Relaxed surfaces of Po3Te2 (R-3m)

Miller indices refer to the conventional cell with roughly a = 4.7 Å, c = 27.7 Å. A slab's termination, or an adsorbate's site, needn't be the most stable one. Unless it was free, the lattice is the bulk crystal's, which may come from another functional.

A (01-15) slab (15 Po and 10 Te atoms), relaxed in r2SCAN+rVV10:
25
Lattice="4.7365 0 0 2.3683 11.2087 0 0 0 27.3745" pbc="T T F"
Po 2.373 1.364 7.071
Po 2.385 5.913 7.119
Te 4.74 7.883 7.096
Po 2.387 10.488 7.263
Te 4.751 3.645 7.381
Po 4.744 3.553 10.441
Po 4.742 8.007 10.434
Po 2.375 10.291 10.389
Te 2.377 5.791 10.506
Te 2.374 1.369 10.566
Po 2.368 1.201 13.687
Te 4.738 3.411 13.688
Po 2.367 5.669 13.721
Po 4.737 7.942 13.654
Te 2.367 10.199 13.686
Te 2.362 1.033 16.809
Po 2.363 5.604 16.94
Te 4.728 7.82 16.868
Po 2.361 10.058 16.933
Po 4.73 3.32 16.985
Te 2.354 9.965 19.994
Po 4.718 3.123 20.112
Po 2.363 1.037 20.303
Te 2.364 5.727 20.278
Po 4.719 7.698 20.256

A (0001) slab (12 Po and 8 Te atoms), relaxed in r2SCAN+rVV10 with the first 10 atoms held:
20
Lattice="4.7365 0 0 0 8.2039 0 0 0 32.0647" pbc="T T F"
Po 0 0 12.435
Po 2.368 4.102 12.435
Po 2.368 1.367 14.182
Po 0 5.469 14.182
Te 0 2.735 16.032
Te 2.368 6.837 16.032
Po 0 0 17.75
Po 2.368 4.102 17.75
Te 2.368 1.367 19.467
Te 0 5.469 19.467
Te 0 8.155 7.402
Po 0 5.624 8.802
Po 2.368 1.386 8.852
Te 0 2.79 10.455
Te 2.368 6.786 10.777
Po 0 2.772 21.166
Po 2.368 6.8 21.54
Po 2.368 3.932 23.117
Po 0 0.033 23.151
Te 2.368 1.443 24.697

A (01-18) slab (18 Po and 12 Te atoms), relaxed in r2SCAN+rVV10 with the first 12 atoms held:
30
Lattice="4.7365 0 0 0 14.0907 0 0 0 29.2398" pbc="T T F"
Te 2.368 4.851 11.747
Po 0 7.079 12.321
Po 2.368 9.241 12.815
Te 0 11.469 13.39
Po 2.368 13.613 13.861
Te 0 1.666 14.333
Po 2.368 3.894 14.907
Po 0 6.057 15.401
Te 2.368 8.285 15.976
Po 0 10.429 16.447
Te 2.368 12.573 16.918
Po 0 0.71 17.493
Po 0 13.415 7.329
Po 2.368 1.398 7.634
Te 0 3.455 8.332
Po 2.368 5.839 8.798
Te 0 7.86 9.009
Po 2.368 10.033 9.784
Po 0 12.349 10.213
Te 2.368 0.411 10.915
Po 0 2.609 11.276
Po 2.368 2.976 18.037
Te 0 5.222 18.409
Po 2.368 7.309 19.09
Te 0 9.634 19.417
Po 2.368 11.757 20.245
Po 0 13.822 20.475
Te 2.368 2.308 21.081
Po 0 4.315 21.667
Te 2.368 6.358 21.913

A (1 0 -1 10) slab (36 Po and 24 Te atoms), relaxed in r2SCAN+rVV10:
60
Lattice="9.4731 0 0 0 16.305 0 0 0 27.8067" pbc="T T F"
Po 0 2.474 7.334
Te 0 9.201 7.298
Po 0 5.54 7.443
Po 0 12.167 7.424
Te 0 15.489 7.429
Po 2.424 5.775 9.347
Po 7.049 5.775 9.347
Po 2.378 15.537 9.299
Po 7.095 15.537 9.299
Te 2.354 2.423 9.447
Te 7.119 2.423 9.447
Po 2.338 8.965 9.423
Po 7.135 8.965 9.423
Te 2.363 12.349 9.379
Te 7.11 12.349 9.379
Po 4.737 2.521 11.466
Po 4.737 9.067 11.512
Te 4.737 15.654 11.458
Po 4.737 12.358 11.612
Po 0 2.595 11.701
Te 4.737 5.803 11.68
Po 0 9.129 11.716
Po 0 12.446 11.724
Te 0 5.843 11.791
Te 0 15.681 11.768
Te 2.26 2.744 13.865
Te 7.213 2.744 13.865
Po 2.279 5.985 13.903
Po 7.194 5.985 13.903
Te 2.26 9.226 13.942
Te 7.213 9.226 13.942
Po 2.313 12.508 13.901
Po 7.16 12.508 13.901
Po 2.313 15.768 13.906
Po 7.16 15.768 13.906
Te 0 6.128 16.015
Te 0 12.595 16.039
Po 0 2.842 16.09
Te 4.737 6.167 16.126
Po 0 9.376 16.106
Po 0 15.83 16.082
Po 4.737 15.918 16.194
Po 4.737 2.904 16.294
Po 4.737 9.45 16.341
Te 4.737 12.622 16.348
Po 2.338 3.006 18.384
Po 7.135 3.006 18.384
Te 2.354 9.548 18.359
Te 7.119 9.548 18.359
Te 2.363 15.926 18.428
Te 7.11 15.926 18.428
Po 2.424 6.196 18.46
Po 7.049 6.196 18.46
Po 2.378 12.738 18.508
Po 7.095 12.738 18.508
Po 0 6.431 20.363
Te 0 12.787 20.378
Po 0 16.109 20.383
Te 0 2.77 20.509
Po 0 9.496 20.473
